Relaxed structures: Fd-3m LaNi2(100) on P63/mmc Hf(10-10)

3 cells of LaNi2(100) on 5 of Hf(10-10), with [011] along [0001]; the film is strained by +3.1% and −2.4% in the plane and −0.4% along its normal. The learned potential PET-MAD placed the film on the substrate, for up to three pairs of terminations. DFT then relaxed up to 6 Å on each side of the interface, with the rest of the substrate held and the rest of the film rigid, and the same atoms of each slab alone.

The interface (50 Hf, 21 La and 42 Ni atoms), relaxed in r2SCAN+rVV10:
113
Lattice="0 5.022 0 -15.9136 0 0 0 0 38.4" pbc="T T F"
Hf -12.748 3.772 6.706
Hf -9.566 3.772 6.706
Hf -6.383 3.772 6.706
Hf -3.2 3.772 6.706
Hf -0.017 3.772 6.706
Hf -14.337 1.257 7.597
Hf -11.155 1.257 7.597
Hf -7.972 1.257 7.597
Hf -4.789 1.257 7.597
Hf -1.607 1.257 7.597
Hf -14.332 3.771 9.376
Hf -11.149 3.771 9.376
Hf -7.966 3.771 9.376
Hf -4.784 3.771 9.376
Hf -1.601 3.771 9.376
Hf -12.739 1.257 10.321
Hf -9.556 1.257 10.321
Hf -6.374 1.257 10.321
Hf -3.191 1.257 10.321
Hf -0.008 1.257 10.321
Hf -12.731 3.767 12.148
Hf -9.548 3.767 12.148
Hf -6.365 3.767 12.148
Hf -3.183 3.767 12.148
Hf 0 3.767 12.148
Hf -14.322 1.256 13.066
Hf -11.139 1.256 13.066
Hf -7.957 1.256 13.066
Hf -4.774 1.256 13.066
Hf -1.591 1.256 13.066
Hf -1.588 3.757 14.83
Hf -14.312 3.779 14.945
Hf -4.782 3.775 14.931
Hf -11.108 3.771 14.958
Hf -7.982 3.77 14.951
Hf -3.096 1.238 15.774
Hf -0.087 1.249 15.786
Hf -12.682 1.255 15.808
Hf -6.405 1.251 15.807
Hf -9.54 1.285 16.005
Hf -6.344 3.717 17.638
Hf -3.135 3.708 17.606
Hf -0.074 3.73 17.626
Hf -12.746 3.723 17.656
Hf -9.536 3.808 17.919
Hf -4.629 1.045 18.199
Hf -14.455 1.052 18.199
Hf -7.526 1.247 18.741
Hf -11.539 1.253 18.729
Hf -1.579 1.423 18.911
Ni -11.226 3.97 19.872
Ni -7.812 3.961 19.872
Ni -5.493 4.53 20.016
Ni -2.698 4.455 20.008
Ni -13.517 4.589 20.046
Ni -0.303 4.534 20.056
La -9.532 1.667 20.844
La -4.336 2.126 20.897
La -14.682 2.161 20.898
Ni -12.07 0.612 21.703
Ni -6.921 0.592 21.683
Ni -1.545 0.778 21.814
Ni -6.86 3.043 21.848
Ni -1.527 3.18 21.759
Ni -12.134 3.064 21.867
La -9.473 4.218 22.663
La -4.138 4.601 22.725
La -14.823 4.625 22.759
Ni -10.789 1.804 23.6
Ni -8.185 1.795 23.592
Ni -13.452 1.927 23.645
Ni -5.518 1.918 23.637
Ni -2.855 1.979 23.613
Ni -0.212 1.985 23.619
La -12.117 4.388 24.433
La -6.83 4.387 24.425
La -1.534 4.389 24.452
Ni -14.79 0.622 25.412
Ni -9.486 0.622 25.412
Ni -4.181 0.622 25.412
Ni -14.785 3.131 25.42
Ni -9.48 3.131 25.42
Ni -4.176 3.131 25.42
La -12.136 1.872 26.353
La -6.831 1.872 26.353
La -1.527 1.872 26.353
Ni -13.478 4.388 27.216
Ni -10.804 4.387 27.219
Ni -8.174 4.388 27.216
Ni -5.499 4.387 27.219
Ni -2.869 4.388 27.216
Ni -0.195 4.387 27.219
La -14.787 1.879 28.075
La -9.483 1.879 28.075
La -4.178 1.879 28.075
Ni -12.138 0.578 29.03
Ni -6.833 0.578 29.03
Ni -1.529 0.578 29.03
Ni -12.138 3.176 29.027
Ni -6.833 3.176 29.027
Ni -1.528 3.176 29.027
La -14.789 4.387 29.968
La -9.485 4.387 29.968
La -4.18 4.387 29.968
Ni -13.402 1.879 30.693
Ni -10.876 1.878 30.688
Ni -8.097 1.879 30.693
Ni -5.571 1.878 30.688
Ni -2.792 1.879 30.693
Ni -0.267 1.878 30.688
La -12.133 4.392 31.766
La -6.828 4.392 31.766
La -1.524 4.392 31.766

The strained slab of Fd-3m LaNi2(100) alone (21 La and 42 Ni atoms), relaxed in r2SCAN+rVV10:
63
Lattice="0 5.022 0 -15.9136 0 0 0 0 25.6" pbc="T T F"
La -14.793 1.883 7.038
La -9.503 1.879 7.037
La -4.14 1.882 7.027
Ni -13.448 4.389 7.095
Ni -10.816 4.387 7.095
Ni -8.142 4.388 7.098
Ni -5.5 4.39 7.095
Ni -2.826 4.388 7.097
Ni -0.2 4.389 7.09
Ni -12.129 0.681 8.611
Ni -6.827 0.68 8.621
Ni -1.517 0.68 8.61
Ni -12.131 3.075 8.611
Ni -6.827 3.075 8.621
Ni -1.518 3.075 8.608
La -14.778 4.392 9.427
La -9.47 4.389 9.428
La -4.179 4.391 9.424
Ni -13.482 1.879 10.339
Ni -10.777 1.879 10.337
Ni -8.179 1.878 10.345
Ni -5.474 1.879 10.344
Ni -2.875 1.879 10.337
Ni -0.169 1.879 10.336
La -12.128 4.388 11.2
La -6.824 4.388 11.203
La -1.521 4.387 11.2
Ni -14.784 0.625 12.146
Ni -9.48 0.625 12.146
Ni -4.175 0.625 12.146
Ni -14.779 3.134 12.154
Ni -9.475 3.134 12.154
Ni -4.17 3.134 12.154
La -12.13 1.875 13.088
La -6.825 1.875 13.088
La -1.521 1.875 13.088
Ni -13.472 4.391 13.95
Ni -10.798 4.391 13.953
Ni -8.168 4.391 13.95
Ni -5.493 4.391 13.953
Ni -2.863 4.391 13.95
Ni -0.189 4.391 13.953
La -14.782 1.882 14.809
La -9.477 1.882 14.809
La -4.172 1.882 14.809
Ni -12.132 0.582 15.764
Ni -6.827 0.582 15.764
Ni -1.523 0.582 15.764
Ni -12.132 3.18 15.761
Ni -6.827 3.18 15.761
Ni -1.523 3.18 15.761
La -14.783 4.391 16.702
La -9.479 4.391 16.702
La -4.174 4.391 16.702
Ni -13.396 1.882 17.427
Ni -10.87 1.881 17.422
Ni -8.091 1.882 17.427
Ni -5.566 1.881 17.422
Ni -2.787 1.882 17.427
Ni -0.261 1.881 17.422
La -12.127 4.396 18.5
La -6.822 4.396 18.5
La -1.518 4.396 18.5

The interface (50 Hf, 21 La and 42 Ni atoms), relaxed in r2SCAN+rVV10:
113
Lattice="0 5.022 0 -15.9136 0 0 0 0 38.4" pbc="T T F"
Hf -12.748 3.772 6.754
Hf -9.566 3.772 6.754
Hf -6.383 3.772 6.754
Hf -3.2 3.772 6.754
Hf -0.017 3.772 6.754
Hf -14.337 1.257 7.644
Hf -11.155 1.257 7.644
Hf -7.972 1.257 7.644
Hf -4.789 1.257 7.644
Hf -1.607 1.257 7.644
Hf -14.332 3.771 9.423
Hf -11.149 3.771 9.423
Hf -7.966 3.771 9.423
Hf -4.784 3.771 9.423
Hf -1.601 3.771 9.423
Hf -12.739 1.257 10.368
Hf -9.556 1.257 10.368
Hf -6.374 1.257 10.368
Hf -3.191 1.257 10.368
Hf -0.008 1.257 10.368
Hf -12.731 3.767 12.195
Hf -9.548 3.767 12.195
Hf -6.365 3.767 12.195
Hf -3.183 3.767 12.195
Hf 0 3.767 12.195
Hf -14.322 1.256 13.114
Hf -11.139 1.256 13.114
Hf -7.957 1.256 13.114
Hf -4.774 1.256 13.114
Hf -1.591 1.256 13.114
Hf -14.32 3.766 14.859
Hf -11.099 3.766 14.955
Hf -7.955 3.766 14.967
Hf -4.771 3.766 14.967
Hf -1.627 3.766 14.953
Hf -15.864 1.255 15.85
Hf -12.777 1.255 15.849
Hf -9.526 1.256 15.986
Hf -6.363 1.255 15.98
Hf -3.199 1.255 15.987
Hf -15.868 3.766 17.478
Hf -12.769 3.766 17.482
Hf -6.361 3.766 17.6
Hf -9.539 3.766 17.744
Hf -3.181 3.766 17.743
Hf -11.202 1.254 18.549
Hf -1.519 1.254 18.553
Hf -14.312 1.254 18.916
Hf -8.125 1.255 18.898
Hf -4.597 1.255 18.893
La -12.136 3.764 20.32
La -0.559 3.764 20.316
La -6.348 3.766 20.506
Ni -10.388 1.258 21.079
Ni -2.296 1.258 21.092
Ni -15.689 1.258 21.288
Ni -12.914 1.258 21.287
Ni -7.561 1.257 21.427
Ni -5.116 1.257 21.43
La -9.206 3.77 21.755
La -3.486 3.77 21.751
La -14.305 3.775 22.417
Ni -11.611 2.519 23.048
Ni -11.611 5.021 23.047
Ni -1.073 2.52 23.051
Ni -1.073 5.02 23.05
Ni -6.339 2.56 23.173
Ni -6.339 4.979 23.172
La -8.998 1.258 23.898
La -3.68 1.259 23.901
La -14.296 1.263 24.08
Ni -10.291 3.77 24.843
Ni -2.388 3.77 24.845
Ni -15.672 3.772 24.903
Ni -12.92 3.772 24.901
Ni -7.726 3.77 24.866
Ni -4.952 3.771 24.866
La -11.644 1.258 25.726
La -6.339 1.258 25.726
La -1.035 1.258 25.726
Ni -14.292 0.003 26.666
Ni -8.987 0.003 26.666
Ni -3.683 0.003 26.666
Ni -14.297 2.516 26.659
Ni -8.992 2.516 26.659
Ni -3.688 2.516 26.659
La -11.64 3.768 27.612
La -6.336 3.768 27.612
La -1.031 3.768 27.612
Ni -15.582 1.26 28.465
Ni -13.013 1.259 28.466
Ni -10.278 1.26 28.465
Ni -7.708 1.259 28.466
Ni -4.973 1.26 28.465
Ni -2.404 1.259 28.466
La -14.293 3.773 29.364
La -8.988 3.773 29.364
La -3.684 3.773 29.364
Ni -11.639 0.062 30.175
Ni -6.335 0.062 30.175
Ni -1.03 0.062 30.175
Ni -11.642 2.45 30.177
Ni -6.338 2.45 30.177
Ni -1.033 2.45 30.177
La -14.284 1.263 31.7
La -8.979 1.263 31.7
La -3.675 1.263 31.7
Ni -15.613 3.766 31.686
Ni -12.973 3.766 31.689
Ni -10.309 3.766 31.686
Ni -7.669 3.766 31.689
Ni -5.004 3.766 31.686
Ni -2.364 3.766 31.689

The strained slab of Fd-3m LaNi2(100) alone (21 La and 42 Ni atoms), relaxed in r2SCAN+rVV10:
63
Lattice="0 5.022 0 -15.9136 0 0 0 0 25.6" pbc="T T F"
La -1.03 2.875 7.006
La -11.645 4.56 7.027
La -6.325 4.571 7.017
Ni -15.638 1.07 8.185
Ni -2.335 1.067 8.186
Ni -12.942 1.384 8.192
Ni -10.337 1.366 8.193
Ni -7.63 1.367 8.192
Ni -5.029 1.384 8.188
La -14.299 3.74 8.959
La -8.981 3.736 8.954
La -3.678 3.739 8.958
Ni -11.639 0.033 9.912
Ni -6.329 0.033 9.911
Ni -1.028 2.433 9.904
Ni -11.633 2.636 9.859
Ni -6.334 2.635 9.859
Ni -1.028 4.859 9.865
La -14.289 1.229 10.871
La -8.984 1.218 10.874
La -3.679 1.228 10.871
Ni -15.611 3.741 11.706
Ni -2.355 3.74 11.706
Ni -12.963 3.77 11.705
Ni -10.306 3.766 11.707
Ni -7.659 3.765 11.708
Ni -5.003 3.77 11.705
La -11.635 1.258 12.57
La -6.331 1.258 12.57
La -1.026 1.258 12.57
Ni -14.284 0.004 13.51
Ni -8.979 0.004 13.51
Ni -3.675 0.004 13.51
Ni -14.289 2.517 13.502
Ni -8.984 2.517 13.502
Ni -3.68 2.517 13.502
La -11.632 3.768 14.456
La -6.327 3.768 14.456
La -1.023 3.768 14.456
Ni -15.574 1.26 15.309
Ni -13.004 1.26 15.309
Ni -10.27 1.26 15.309
Ni -7.7 1.26 15.309
Ni -4.965 1.26 15.309
Ni -2.395 1.26 15.309
La -14.285 3.774 16.208
La -8.98 3.774 16.208
La -3.676 3.774 16.208
Ni -11.631 0.063 17.018
Ni -6.327 0.063 17.018
Ni -1.022 0.063 17.018
Ni -11.634 2.451 17.02
Ni -6.329 2.451 17.02
Ni -1.025 2.451 17.02
La -14.275 1.264 18.543
La -8.971 1.264 18.543
La -3.666 1.264 18.543
Ni -15.605 3.767 18.53
Ni -12.965 3.767 18.532
Ni -10.301 3.767 18.53
Ni -7.66 3.767 18.532
Ni -4.996 3.767 18.53
Ni -2.356 3.767 18.532

The interface (50 Hf, 21 La and 42 Ni atoms), relaxed in r2SCAN+rVV10:
113
Lattice="0 5.022 0 -15.9136 0 0 0 0 40.32" pbc="T T F"
Hf -12.748 3.772 7.096
Hf -9.566 3.772 7.096
Hf -6.383 3.772 7.096
Hf -3.2 3.772 7.096
Hf -0.017 3.772 7.096
Hf -14.337 1.257 7.987
Hf -11.155 1.257 7.987
Hf -7.972 1.257 7.987
Hf -4.789 1.257 7.987
Hf -1.607 1.257 7.987
Hf -14.332 3.771 9.766
Hf -11.149 3.771 9.766
Hf -7.966 3.771 9.766
Hf -4.784 3.771 9.766
Hf -1.601 3.771 9.766
Hf -12.739 1.257 10.711
Hf -9.556 1.257 10.711
Hf -6.374 1.257 10.711
Hf -3.191 1.257 10.711
Hf -0.008 1.257 10.711
Hf -12.731 3.767 12.537
Hf -9.548 3.767 12.537
Hf -6.365 3.767 12.537
Hf -3.183 3.767 12.537
Hf 0 3.767 12.537
Hf -14.322 1.256 13.456
Hf -11.139 1.256 13.456
Hf -7.957 1.256 13.456
Hf -4.774 1.256 13.456
Hf -1.591 1.256 13.456
Hf -11.122 3.765 15.25
Hf -14.346 3.765 15.311
Hf -4.791 3.765 15.25
Hf -1.568 3.765 15.312
Hf -7.957 3.766 15.407
Hf -12.686 1.254 16.167
Hf -3.229 1.254 16.169
Hf 0.001 1.254 16.231
Hf -9.646 1.254 16.269
Hf -6.267 1.254 16.27
Hf -12.721 3.763 17.887
Hf -3.192 3.763 17.889
Hf -9.63 3.764 18.116
Hf -6.281 3.764 18.117
Hf 0.001 3.764 18.179
Hf -7.957 1.25 18.732
Hf -14.292 1.252 18.829
Hf -1.62 1.252 18.826
Hf -11.226 1.252 19.239
Hf -4.685 1.252 19.251
Ni 0 1.245 20.642
Ni -9.325 1.242 20.851
Ni -6.593 1.242 20.854
La -13.279 3.761 20.904
La -2.612 3.761 20.905
La -7.957 3.755 21.175
Ni -10.7 2.546 22.285
Ni -5.208 2.546 22.279
Ni -10.701 4.962 22.286
Ni -5.208 4.962 22.28
Ni -15.91 2.607 22.441
Ni -15.91 4.906 22.442
La -13.31 1.248 22.951
La -2.604 1.248 22.953
La -7.957 1.243 23.367
Ni -12.03 3.755 24.002
Ni -3.881 3.755 24
Ni -14.512 3.756 24.077
Ni -9.329 3.754 24.056
Ni -6.581 3.754 24.054
Ni -1.398 3.756 24.076
La -10.747 1.242 24.874
La -5.166 1.242 24.871
La 0 1.243 24.942
Ni -13.265 2.494 25.823
Ni -7.955 2.509 25.844
Ni -2.647 2.494 25.822
Ni -13.265 5.017 25.822
Ni -7.955 5.001 25.844
Ni -2.647 5.017 25.822
La -15.911 3.752 26.782
La -10.606 3.752 26.782
La -5.302 3.752 26.782
Ni -14.546 1.246 27.627
Ni -11.976 1.246 27.629
Ni -9.242 1.246 27.627
Ni -6.671 1.246 27.629
Ni -3.937 1.246 27.627
Ni -1.367 1.246 27.629
La -13.259 3.76 28.561
La -7.954 3.76 28.561
La -2.649 3.76 28.561
Ni -15.91 0.061 29.333
Ni -10.606 0.061 29.333
Ni -5.301 0.061 29.333
Ni -15.91 2.431 29.335
Ni -10.606 2.431 29.335
Ni -5.301 2.431 29.335
Ni -14.684 3.761 30.934
Ni -11.838 3.756 30.928
Ni -9.379 3.761 30.934
Ni -6.533 3.756 30.928
Ni -4.075 3.761 30.934
Ni -1.229 3.756 30.928
La -13.271 1.248 31.084
La -7.966 1.248 31.084
La -2.661 1.248 31.084
Ni -13.254 3.735 32.817
Ni -7.949 3.735 32.817
Ni -2.644 3.735 32.817
La -10.629 3.712 33.28
La -5.324 3.712 33.28
La -0.02 3.712 33.28

The strained slab of Fd-3m LaNi2(100) alone (21 La and 42 Ni atoms), relaxed in r2SCAN+rVV10:
63
Lattice="0 5.022 0 -15.9136 0 0 0 0 26.88" pbc="T T F"
La -0.286 3.767 6.863
La -4.306 3.726 7.231
Ni -1.227 1.256 7.468
La -8.3 3.752 7.519
Ni -9.236 1.241 7.623
Ni -6.747 1.24 7.56
La -13.184 1.26 9.07
Ni -15.832 2.516 9.092
Ni -10.604 2.524 9.119
Ni -5.428 2.521 9.086
Ni -15.828 5.002 9.092
Ni -10.603 4.982 9.12
Ni -5.429 4.974 9.081
La -2.661 1.226 9.592
La -8.008 1.24 10.021
Ni -3.904 3.746 10.716
Ni -14.438 3.755 10.675
Ni -12.038 3.754 10.689
Ni -1.331 3.748 10.752
Ni -9.285 3.751 10.812
Ni -6.715 3.75 10.808
La -15.786 1.239 11.567
La -10.833 1.239 11.605
La -5.184 1.237 11.662
Ni -13.285 2.488 12.474
Ni -2.62 2.486 12.493
Ni -13.284 5.016 12.475
Ni -2.62 5.013 12.494
Ni -7.971 2.499 12.587
Ni -7.971 5.004 12.588
La -10.614 3.749 13.475
La -5.309 3.749 13.475
La -0.004 3.749 13.475
Ni -14.554 1.242 14.319
Ni -11.983 1.242 14.321
Ni -9.249 1.242 14.319
Ni -6.678 1.242 14.321
Ni -3.945 1.242 14.319
Ni -1.374 1.242 14.321
La -13.266 3.756 15.254
La -7.961 3.756 15.254
La -2.657 3.756 15.254
Ni -10.613 0.058 16.026
Ni -5.309 0.058 16.026
Ni -0.004 0.058 16.026
Ni -10.613 2.427 16.027
Ni -5.309 2.427 16.027
Ni -0.004 2.427 16.027
Ni -14.691 3.757 17.627
Ni -11.845 3.752 17.621
Ni -9.386 3.757 17.627
Ni -6.54 3.752 17.621
Ni -4.082 3.757 17.627
Ni -1.236 3.752 17.621
La -13.278 1.245 17.777
La -7.973 1.245 17.777
La -2.669 1.245 17.777
Ni -13.261 3.731 19.51
Ni -7.956 3.731 19.51
Ni -2.652 3.731 19.51
La -10.636 3.709 19.973
La -5.332 3.709 19.973
La -0.027 3.709 19.973
